Relaxed surfaces of MgTi2N3 (P-3m1)

Miller indices refer to the conventional cell with roughly a = 3.0 Å, c = 7.4 Å. A slab's termination, or an adsorbate's site, needn't be the most stable one. Unless it was free, the lattice is the bulk crystal's, which may come from another functional.

A (01-12) slab (5 Mg, 15 N and 10 Ti atoms), relaxed in r2SCAN:
30
Lattice="2.9965 0 0 0 9.0783 0 0 0 23.3331" pbc="T T F"
N 1.498 1.649 7.333
Mg 0 0.012 7.395
N 1.498 4.54 7.413
N 1.498 7.438 7.428
Ti 0 2.972 7.523
Ti 0 6.045 7.546
N 0 3.063 9.457
N 0 6.026 9.515
Mg 1.498 1.455 9.557
Ti 1.498 4.534 9.578
Ti 1.498 7.56 9.561
N 0 8.975 9.583
N 1.498 4.543 11.607
Ti 0 6.015 11.648
N 1.498 1.392 11.726
Mg 0 2.967 11.667
N 1.498 7.506 11.667
Ti 0 8.998 11.685
Ti 1.498 1.4 13.756
Mg 1.498 4.479 13.777
N 0 6.038 13.751
Ti 1.498 7.453 13.772
N 0 8.987 13.818
N 0 2.871 13.876
Ti 0 2.962 15.81
Ti 0 8.967 15.787
N 1.498 1.394 15.92
Mg 0 5.923 15.938
N 1.498 7.574 15.906
N 1.498 4.285 16

A (01-13) slab (12 Mg, 36 N and 24 Ti atoms), relaxed in r2SCAN:
72
Lattice="2.9965 0 0 0 21.5487 0 0 0 25.4638" pbc="T T F"
Mg 0 21.248 7.319
N 1.498 19.851 7.695
N 0 8.993 7.79
Ti 1.498 7.805 8.063
Ti 0 18.507 8.13
N 0 6.263 8.276
N 1.498 17.042 8.284
Ti 1.498 4.807 8.678
Ti 0 15.573 8.716
N 0 3.487 8.78
N 1.498 14.243 8.79
Mg 1.498 1.934 9.105
Mg 0 12.708 9.111
N 0 0.328 9.42
Ti 0 9.789 9.538
N 1.498 11.154 9.489
Ti 1.498 20.437 9.752
N 1.498 8.214 9.997
N 0 18.946 10.054
Ti 0 6.741 10.387
Ti 1.498 17.513 10.411
N 1.498 5.305 10.563
N 0 16.041 10.599
Mg 0 3.715 10.968
Mg 1.498 14.486 10.998
N 1.498 2.183 11.296
N 0 12.969 11.344
Ti 0 0.789 11.518
Ti 1.498 11.546 11.518
N 0 10.09 11.793
N 1.498 20.866 11.847
Ti 1.498 8.662 12.096
Ti 0 19.377 12.106
N 0 7.189 12.325
N 1.498 17.936 12.397
Mg 1.498 5.633 12.717
Mg 0 16.392 12.747
N 0 4.088 13.066
N 1.498 14.836 13.139
Ti 1.498 2.648 13.358
Ti 0 13.363 13.367
N 0 1.159 13.617
N 1.498 11.935 13.671
Ti 0 10.479 13.946
Ti 1.498 21.236 13.946
N 1.498 9.056 14.12
N 0 19.842 14.168
Mg 0 7.539 14.466
Mg 1.498 18.31 14.496
N 1.498 5.984 14.865
N 0 16.72 14.901
Ti 0 4.512 15.053
Ti 1.498 15.284 15.077
N 1.498 3.079 15.41
N 0 13.811 15.467
Ti 0 1.588 15.712
Ti 1.498 12.236 15.926
N 1.498 0.148 16.044
N 0 10.871 15.975
Mg 1.498 9.317 16.353
Mg 0 20.091 16.359
Ti 1.498 6.451 16.748
N 0 7.782 16.673
N 1.498 18.538 16.684
Ti 0 17.218 16.786
N 0 4.983 17.18
N 1.498 15.762 17.188
Ti 1.498 3.518 17.334
Ti 0 14.22 17.401
N 1.498 13.032 17.674
N 0 2.174 17.769
Mg 1.498 0.777 18.144

A (01-13) slab (6 Mg, 18 N and 12 Ti atoms), relaxed in r2SCAN with the first 14 atoms held:
36
Lattice="2.9965 0 0 -1.4983 10.7744 0 0 0 25.0912" pbc="T T F"
N 1.498 5.304 10.565
Mg 0 3.75 10.938
N 1.498 2.196 11.311
Ti 0 0.784 11.536
N 0 10.075 11.835
Ti 1.498 8.591 12.134
N 0 7.179 12.359
Mg 1.498 5.625 12.732
N 0 4.072 13.105
Ti 1.498 2.659 13.33
N 0 1.176 13.629
Ti 0 10.467 13.928
N 1.498 9.054 14.153
Mg 0 7.5 14.526
Mg 1.498 10.51 7.32
N 0 9.108 7.677
Ti 1.498 7.771 8.107
N 0 6.308 8.257
Ti 1.498 4.828 8.68
N 0 3.51 8.774
Mg 1.498 1.949 9.11
N 0 0.351 9.418
Ti 0 9.695 9.758
N 1.498 8.193 10.033
Ti 0 6.762 10.382
N 1.498 5.963 14.896
Ti 0 4.52 15.09
N 1.498 3.042 15.443
Ti 0 1.481 15.902
N 1.498 0.123 15.951
Mg 1.498 9.327 16.354
N 0 7.787 16.703
Ti 1.498 6.444 16.794
N 0 5.003 17.181
Ti 1.498 3.451 17.388
N 0 2.267 17.656
